Relaxed surfaces of ReB3 (P-6m2)

Miller indices refer to the conventional cell with roughly a = 2.9 Å, c = 4.6 Å. A slab's termination, or an adsorbate's site, needn't be the most stable one. Unless it was free, the lattice is the bulk crystal's, which may come from another functional.

A (10-10) slab (12 B and 4 Re atoms), relaxed in RPBE with the first 8 atoms held:
16
Lattice="2.9368 0 0 0 4.6002 0 0 0 22.9977" pbc="T T F"
Re 0 0 6.144
B 0 2.3 6.061
B 1.468 1.465 6.809
B 1.468 3.136 6.809
Re 1.468 0 8.553
B 1.468 2.3 8.553
B 0 1.465 9.401
B 0 3.135 9.401
Re 0 0 11.105
B 0 2.3 11.109
B 1.468 1.461 11.944
B 1.468 3.14 11.944
Re 1.468 0 13.648
B 1.468 2.3 13.746
B 0 1.481 14.393
B 0 3.119 14.393

A (10-10) slab with C added as an adsorbate (48 B, 1 C and 16 Re atoms), relaxed in RPBE with the first 32 atoms held:
65
Lattice="5.8735 4.6002 0 -5.8735 4.6002 0 0 0 22.9977" pbc="T T F"
Re 0 0 6.144
B -2.937 2.3 6.061
B 0 2.3 6.061
B 2.937 2.3 6.061
Re -2.937 4.6 6.144
Re 0 4.6 6.144
Re 2.937 4.6 6.144
B 0 6.9 6.061
B -1.468 1.465 6.809
B 1.468 1.465 6.809
B -1.468 3.136 6.809
B 1.468 3.136 6.809
B -1.468 6.065 6.809
B 1.468 6.065 6.809
B -1.468 7.736 6.809
B 1.468 7.736 6.809
B -1.468 2.3 8.553
B 1.468 2.3 8.553
Re -4.405 4.6 8.553
Re -1.468 4.6 8.553
Re 1.468 4.6 8.553
Re 4.405 4.6 8.553
B -1.468 6.9 8.553
B 1.468 6.9 8.553
B 0 1.465 9.401
B -2.937 3.135 9.401
B 0 3.135 9.401
B 2.937 3.135 9.401
B -2.937 6.065 9.401
B 0 6.065 9.401
B 2.937 6.065 9.401
B 0 7.735 9.401
Re 0 0 11.107
B -2.937 2.3 11.116
B 0 2.299 11.112
B 2.937 2.3 11.116
Re -2.923 4.6 11.094
Re 0 4.6 11.101
Re 2.924 4.6 11.094
B 0 6.902 11.112
B -1.462 3.142 11.947
B 1.462 3.142 11.947
B -1.462 6.058 11.947
B 1.462 6.058 11.947
B -1.473 1.462 11.95
B 1.473 1.462 11.95
B -1.473 7.738 11.95
B 1.473 7.738 11.95
Re -4.386 4.6 13.63
Re 4.386 4.6 13.63
Re -1.45 4.6 13.662
Re 1.45 4.6 13.662
B -1.504 2.294 13.768
B 1.504 2.294 13.767
B -1.504 6.907 13.768
B 1.504 6.907 13.767
B -2.927 3.114 14.416
B 0 3.097 14.429
B 2.927 3.114 14.417
B -2.927 6.087 14.416
B 0 6.104 14.429
B 2.926 6.087 14.416
B 0 1.41 14.656
B 0 7.79 14.657
C 0 0 15.243

A (10-10) slab with O added as an adsorbate (48 B, 1 O and 16 Re atoms), relaxed in RPBE with the first 32 atoms held:
65
Lattice="5.8735 4.6002 0 -5.8735 4.6002 0 0 0 22.9977" pbc="T T F"
Re 0 0 6.144
B -2.937 2.3 6.061
B 0 2.3 6.061
B 2.937 2.3 6.061
Re -2.937 4.6 6.144
Re 0 4.6 6.144
Re 2.937 4.6 6.144
B 0 6.9 6.061
B -1.468 1.465 6.809
B 1.468 1.465 6.809
B -1.468 3.136 6.809
B 1.468 3.136 6.809
B -1.468 6.065 6.809
B 1.468 6.065 6.809
B -1.468 7.736 6.809
B 1.468 7.736 6.809
B -1.468 2.3 8.553
B 1.468 2.3 8.553
Re -4.405 4.6 8.553
Re -1.468 4.6 8.553
Re 1.468 4.6 8.553
Re 4.405 4.6 8.553
B -1.468 6.9 8.553
B 1.468 6.9 8.553
B 0 1.465 9.401
B -2.937 3.135 9.401
B 0 3.135 9.401
B 2.937 3.135 9.401
B -2.937 6.065 9.401
B 0 6.065 9.401
B 2.937 6.065 9.401
B 0 7.735 9.401
Re 0 -0.001 11.111
B 0 2.3 11.112
Re -2.937 4.6 11.103
Re 0 4.601 11.111
Re 2.937 4.6 11.103
B -2.933 6.9 11.106
B 0 6.9 11.097
B 2.933 6.9 11.106
B -1.464 1.46 11.94
B 1.464 1.46 11.94
B -1.464 3.141 11.941
B 1.464 3.141 11.941
B -1.469 6.065 11.951
B 1.469 6.065 11.95
B -1.469 7.736 11.95
B 1.469 7.736 11.95
Re -4.412 4.614 13.654
Re -1.462 4.587 13.655
Re 1.462 4.588 13.655
Re 4.412 4.614 13.654
B -1.46 6.901 13.655
B 1.459 6.901 13.654
B -1.464 2.301 13.765
B 1.464 2.301 13.763
B 0 1.474 14.41
B -2.947 3.118 14.352
B 0 3.128 14.412
B 2.946 3.118 14.352
B -2.928 6.084 14.352
B 2.927 6.084 14.352
B 0 6.056 14.587
B 0 7.745 14.585
O -0.001 6.901 15.768

A (10-10) slab with O added as an adsorbate (48 B, 1 O and 16 Re atoms), relaxed in RPBE with the first 32 atoms held:
65
Lattice="5.8735 4.6002 0 -5.8735 4.6002 0 0 0 22.9977" pbc="T T F"
B 0 1.481 6.108
B -2.937 3.119 6.108
B 0 3.119 6.108
B 2.937 3.119 6.108
B -2.937 6.081 6.108
B 0 6.081 6.108
B 2.937 6.081 6.108
B 0 7.719 6.108
B -1.468 2.3 6.755
B 1.468 2.3 6.755
B -1.468 6.9 6.755
B 1.468 6.9 6.755
Re -4.405 4.6 6.854
Re -1.468 4.6 6.854
Re 1.468 4.6 6.854
Re 4.405 4.6 6.854
B -1.468 1.465 8.553
B 1.468 1.465 8.553
B -1.468 3.135 8.553
B 1.468 3.135 8.553
B -1.468 6.065 8.553
B 1.468 6.065 8.553
B -1.468 7.735 8.553
B 1.468 7.735 8.553
Re 0 0 9.401
B -2.937 2.3 9.401
B 0 2.3 9.401
B 2.937 2.3 9.401
Re -2.937 4.6 9.401
Re 0 4.6 9.401
Re 2.937 4.6 9.401
B 0 6.9 9.401
B 0 1.468 11.091
B -2.929 3.136 11.109
B 0 3.136 11.108
B 2.929 3.136 11.109
B -2.935 6.068 11.096
B 0 6.067 11.096
B 2.935 6.068 11.096
B 0 7.736 11.1
Re -4.408 4.604 11.945
Re 4.408 4.604 11.945
B -1.472 6.906 11.945
B 1.472 6.906 11.945
B -1.463 2.305 11.961
B 1.463 2.305 11.961
Re -1.459 4.611 11.96
Re 1.459 4.611 11.96
B -1.479 1.462 13.618
B 1.479 1.462 13.618
B -1.449 3.133 13.748
B 1.449 3.133 13.748
B -1.473 6.1 13.668
B 1.473 6.1 13.668
B -1.468 7.772 13.7
B 1.468 7.772 13.7
Re -2.916 4.624 14.349
Re 2.916 4.624 14.349
Re 0 0.024 14.428
B -2.935 2.312 14.444
B 2.935 2.312 14.444
Re 0 4.668 14.367
B 0 6.917 14.398
B 0 2.332 14.663
O 0 1.528 15.807

A (10-10) slab with O added as an adsorbate (48 B, 1 O and 16 Re atoms), relaxed in RPBE with the first 32 atoms held:
65
Lattice="5.8735 4.6002 0 -5.8735 4.6002 0 0 0 22.9977" pbc="T T F"
B 0 1.481 6.108
B -2.937 3.119 6.108
B 0 3.119 6.108
B 2.937 3.119 6.108
B -2.937 6.081 6.108
B 0 6.081 6.108
B 2.937 6.081 6.108
B 0 7.719 6.108
B -1.468 2.3 6.755
B 1.468 2.3 6.755
B -1.468 6.9 6.755
B 1.468 6.9 6.755
Re -4.405 4.6 6.854
Re -1.468 4.6 6.854
Re 1.468 4.6 6.854
Re 4.405 4.6 6.854
B -1.468 1.465 8.553
B 1.468 1.465 8.553
B -1.468 3.135 8.553
B 1.468 3.135 8.553
B -1.468 6.065 8.553
B 1.468 6.065 8.553
B -1.468 7.735 8.553
B 1.468 7.735 8.553
Re 0 0 9.401
B -2.937 2.3 9.401
B 0 2.3 9.401
B 2.937 2.3 9.401
Re -2.937 4.6 9.401
Re 0 4.6 9.401
Re 2.937 4.6 9.401
B 0 6.9 9.401
B 0 1.462 11.101
B -2.94 3.134 11.102
B 0 3.134 11.097
B 2.94 3.134 11.102
B -2.94 6.067 11.102
B 0 6.066 11.097
B 2.94 6.067 11.102
B 0 7.739 11.101
B -1.471 2.298 11.944
B 1.471 2.298 11.944
Re -4.42 4.6 11.948
Re -1.469 4.6 11.948
Re 1.469 4.6 11.948
Re 4.42 4.6 11.948
B -1.471 6.902 11.944
B 1.471 6.902 11.944
B -1.455 1.442 13.699
B 1.455 1.442 13.699
B -1.473 3.119 13.677
B 1.473 3.119 13.677
B -1.473 6.081 13.677
B 1.473 6.081 13.677
B -1.455 7.759 13.699
B 1.455 7.759 13.699
Re 0 4.6 14.327
B 0 2.388 14.388
Re -2.913 4.6 14.365
Re 2.913 4.6 14.365
B 0 6.813 14.388
B -2.937 2.3 14.454
B 2.937 2.3 14.454
Re 0 0 14.691
O 0 0 16.408
